Relaxed structures: CrTiVSe4

One point defect at a time was put into CrTiVSe4: V-on-Ti antisite; Se vacancy (next to 1 Cr, 2 Ti and 1 V). The perfect cell has 35 atoms. Its lattice was held, and the atoms relaxed.

CrTiVSe4 (P1), spin-polarized, relaxed in r2SCAN:
35
Lattice="6.7368 5.497 -0.0144 -3.8201 5.497 -5.6567 -2.9168 7.3294 5.6711" pbc="T T T"
Cr 2.802 10.995 -5.584
Se 0.64 7.329 -4.172
Se 0.64 10.994 -4.172
V -1.173 5.497 -3.983
V -1.173 9.162 -3.983
Se 3.641 9.162 -3.856
Se -3.096 7.33 -3.841
Ti 1.42 5.495 -2.388
Ti 1.42 9.16 -2.388
Ti 1.42 12.825 -2.388
Se -0.955 1.833 -1.402
Se -0.955 5.498 -1.402
Se -0.955 9.163 -1.402
Se -0.955 12.828 -1.402
Se 2.262 3.664 -0.858
Se 2.262 7.329 -0.858
Se 2.262 10.993 -0.858
Se -4.475 9.161 -0.843
Se -4.475 12.826 -0.843
Cr -0.115 3.666 0.087
Cr -0.115 7.331 0.087
Cr -0.115 10.995 0.087
Cr -0.115 14.66 0.087
Se -2.277 7.329 1.499
Se 4.46 9.162 1.485
Se -2.277 10.994 1.499
V 2.647 7.329 1.674
V -4.09 9.162 1.688
V 2.647 10.994 1.674
Se 0.724 5.497 1.815
Se 0.724 9.162 1.815
Se 0.724 12.827 1.815
Ti -1.497 5.495 3.283
Ti -1.497 9.16 3.283
Se 2.865 10.995 4.255

CrTiVSe4 (started in P1), spin-polarized, relaxed in PBEsol (doubtful: it relaxed to a cell whose proportions differ from the given one's by over 8%):
{"group": "Cm", "cell": {"a": 12.972, "b": 3.444, "c": 6.216, "beta": 116.87}, "sites": [["Cr", "2a", 0.4993, 0.5, 0.0089], ["Se", "2a", 0.1071, 0, 0.736], ["Se", "2a", 0.1365, 0.5, 0.2482], ["Se", "2a", 0.3503, 0.5, 0.1445], ["Se", "2a", 0.3821, 0, 0.683], ["Ti", "2a", 0.4893, 0, 0.3983], ["V", "2a", 0.2434, 0.5, 0.704]]}

A neutral V-on-Ti antisite in CrTiVSe4 (P1), 35-atom cell, spin-polarized, relaxed in r2SCAN:
35
Lattice="6.7368 5.497 -0.0144 -3.8201 5.497 -5.6567 -2.9168 7.3294 5.6711" pbc="T T T"
Cr 2.812 11.008 -5.588
Se 0.635 7.328 -4.15
Se 0.65 11 -4.184
V -1.181 5.506 -3.991
V -1.166 9.166 -3.972
Se -3.093 7.338 -3.855
Se 3.637 9.168 -3.854
V 1.44 12.827 -2.46
Ti 1.415 5.48 -2.364
Ti 1.426 9.219 -2.384
Se -0.951 1.846 -1.406
Se -0.961 5.505 -1.402
Se -0.952 9.152 -1.393
Se -0.904 12.826 -1.401
Se 2.272 3.656 -0.85
Se 2.251 7.342 -0.854
Se 2.231 11.015 -0.857
Se -4.475 12.806 -0.854
Se -4.512 9.143 -0.849
Cr -0.102 3.675 0.085
Cr -0.111 7.327 0.103
Cr -0.131 10.982 0.099
Cr -0.136 14.673 0.098
Se -2.277 7.327 1.511
Se 4.467 9.159 1.469
Se -2.289 10.992 1.503
V 2.658 7.326 1.687
V -4.103 9.154 1.678
V 2.645 10.99 1.675
Se 0.729 5.493 1.82
Se 0.733 9.158 1.83
Se 0.713 12.823 1.817
Ti -1.494 5.444 3.272
Ti -1.495 9.146 3.283
Se 2.869 11.005 4.254

A neutral V-on-Ti antisite in CrTiVSe4 (P1), 35-atom cell, spin-polarized, relaxed in PBEsol (doubtful):
35
Lattice="6.4859 5.1663 -0.0079 -3.683 5.1663 -5.5402 -2.8029 6.8883 5.5481" pbc="T T T"
Se 0.682 6.892 -4.078
Se 0.668 10.345 -4.058
V -1.201 5.219 -3.896
V -1.204 8.561 -3.893
Se -3.1 6.887 -3.768
Se 3.467 8.604 -3.786
Ti 1.251 5.146 -2.213
Ti 1.265 8.612 -2.216
V 1.224 12.049 -2.183
Se -1.066 1.719 -1.378
Se -1.08 5.167 -1.374
Se -1.068 8.594 -1.376
Se -1.078 12.065 -1.385
Se 2.348 3.445 -0.794
Se 2.352 6.885 -0.813
Se -4.152 8.581 -0.816
Se 2.328 10.355 -0.816
Se -4.137 12.066 -0.79
Cr 0.018 10.349 -0.074
Cr 0.032 13.774 -0.071
Cr 0.035 3.453 -0.042
Cr 0.041 6.869 -0.049
Se -2.102 6.883 1.467
Se 4.373 8.598 1.483
Se -2.158 10.336 1.455
V 2.517 6.912 1.634
V -3.975 8.564 1.641
V 2.52 10.352 1.643
Se 0.644 8.624 1.74
Se 0.637 12.048 1.745
Se 0.661 5.163 1.767
Ti -1.535 5.178 3.343
Ti -1.543 8.625 3.33
Se 2.609 10.339 4.16
Cr -2.77 6.882 5.51

A neutral Se vacancy (next to 1 Cr, 2 Ti and 1 V) in CrTiVSe4 (P1), 35-atom cell, spin-polarized, relaxed in r2SCAN:
34
Lattice="6.7368 5.497 -0.0144 -3.8201 5.497 -5.6567 -2.9168 7.3294 5.6711" pbc="T T T"
Cr 2.805 11.011 -5.556
Se 0.623 7.294 -4.247
V -1.236 5.497 -3.989
V -1.204 9.2 -3.996
Se 0.712 10.997 -4.041
Se -3.08 7.363 -3.811
Se 3.643 9.14 -3.818
Ti 1.383 8.939 -2.502
Ti 1.391 13.064 -2.527
Ti 1.378 5.504 -2.399
Se -0.933 1.83 -1.388
Se -1 5.513 -1.42
Se -0.895 9.19 -1.409
Se -0.877 12.792 -1.405
Se 2.239 3.67 -0.873
Se -4.502 12.826 -0.86
Se 2.283 7.318 -0.845
Se -4.428 9.138 -0.819
Cr -0.122 3.695 0.066
Cr -0.118 7.32 0.077
Cr -0.083 14.642 0.08
Cr -0.141 10.985 0.153
Se 4.399 9.217 1.395
Se -2.288 7.297 1.491
Se -2.342 11.005 1.519
V 2.608 7.297 1.686
V -4.106 9.138 1.738
Se 0.721 5.505 1.823
Se 0.775 9.18 1.82
V 2.59 11.021 1.8
Se 0.729 12.805 1.817
Ti -1.479 9.16 3.212
Ti -1.505 5.448 3.28
Se 2.869 11.004 4.288

A neutral Se vacancy (next to 1 Cr, 2 Ti and 1 V) in CrTiVSe4 (P1), 35-atom cell, spin-polarized, relaxed in PBEsol (doubtful: it relaxed to a cell whose proportions differ from the given one's by over 8%):
34
Lattice="6.4859 5.1663 -0.0079 -3.683 5.1663 -5.5402 -2.8029 6.8883 5.5481" pbc="T T T"
Se 0.674 6.907 -4.081
Se 0.719 10.314 -4.039
V -1.214 5.209 -3.895
V -1.181 8.635 -3.906
Se -3.047 6.896 -3.768
Se 3.478 8.598 -3.756
Ti 1.231 12.123 -2.269
Ti 1.21 5.202 -2.2
Ti 1.252 8.569 -2.208
Se -1.047 1.691 -1.365
Se -1.09 8.59 -1.396
Se -1.074 12.064 -1.377
Se -1.126 5.186 -1.345
Se 2.326 3.462 -0.814
Se 2.395 6.913 -0.807
Se -4.123 8.55 -0.786
Se -4.127 12.045 -0.794
Cr 0.079 6.914 -0.1
Cr 0.041 13.808 -0.082
Cr 0.01 3.444 -0.034
Cr -0.051 10.302 -0.019
Cr -6.428 12.028 -0.021
Se -2.078 6.888 1.445
Se 4.296 8.626 1.433
Se -2.2 10.332 1.491
V 2.508 6.801 1.638
Se 0.627 5.166 1.748
V -3.981 8.528 1.66
Se 0.721 8.627 1.747
V 2.527 10.433 1.679
Se 0.613 12.039 1.725
Ti -1.544 5.137 3.341
Ti -1.52 8.6 3.31
Se 2.596 10.351 4.157
